Relaxed structures: Pd8Al21 with Co on 2 of 16 Pd sites and Zn on 17 of 42 Al sites

The cell and atoms relaxed within their starting symmetry. The learned potential PET-MAD chose the sites of any additives.

The crystal (Al25Co2Pd14Zn17), relaxed in r2SCAN:
58
Lattice="10.1529 0.3037 -0.0073 -4.7673 9.0295 0.0173 -2.6996 -4.6536 9.2058" pbc="T T T"
Zn 2.492 1.531 0.103
Al 6.996 2.431 0.142
Al -0.042 2.834 0.061
Al 1.988 6.29 0.243
Zn 4.972 0.418 0.491
Al -0.247 5.323 1.337
Pd 4.651 2.889 1.353
Zn 2.193 3.785 1.389
Zn 4.265 7.18 1.513
Al 6.407 4.981 1.56
Co -1.729 3.329 1.73
Al -1.528 0.914 1.947
Al -3.101 7.946 1.902
Pd 0.92 1.462 2.201
Al 6.579 -0.614 2.334
Pd -0.611 7.614 2.5
Al 3.447 1.054 2.691
Pd 1.94 5.943 2.777
Al 6.398 2.407 2.998
Al 4.131 4.702 3.094
Zn 0.419 3.8 3.301
Zn -1.904 5.249 3.35
Pd -4.306 6.367 3.511
Al 0.059 -0.201 4.049
Pd -2.502 0.287 4.318
Zn -1.643 2.795 4.277
Al 8.209 -1.933 4.483
Zn 2.655 -1.343 4.595
Zn 5.084 -0.004 4.586
Pd 4.319 2.612 4.621
Al 1.713 1.993 4.737
Zn 0.236 6.26 4.698
Zn -3.992 4.202 4.866
Zn 2.418 4.649 5.109
Pd 0.091 3.707 5.948
Al 0.329 -2.364 6.009
Zn -1.886 5.428 6.01
Al -0.977 1.131 6.238
Al -3.761 1.802 6.194
Pd 1.325 0.03 6.36
Al 6.917 -0.648 6.563
Al 3.608 1.073 6.603
Pd 4.291 -1.353 6.804
Al 4.092 3.77 6.966
Pd -1.843 -3.06 7.151
Al 5.837 -3.348 7.262
Pd -3.871 4.576 7.44
Al 1.427 2.506 7.645
Al -1.77 3.243 7.65
Zn 2.034 -2.055 7.96
Zn -0.607 -0.753 7.976
Co -2.573 0.845 8.122
Al -4.793 -0.054 8.65
Zn 1.645 0.277 9.04
Pd 3.582 2.194 8.966
Al -4.061 2.61 9.068
Zn -2.615 -4.63 9.185
Pd 0.123 4.151 9.185
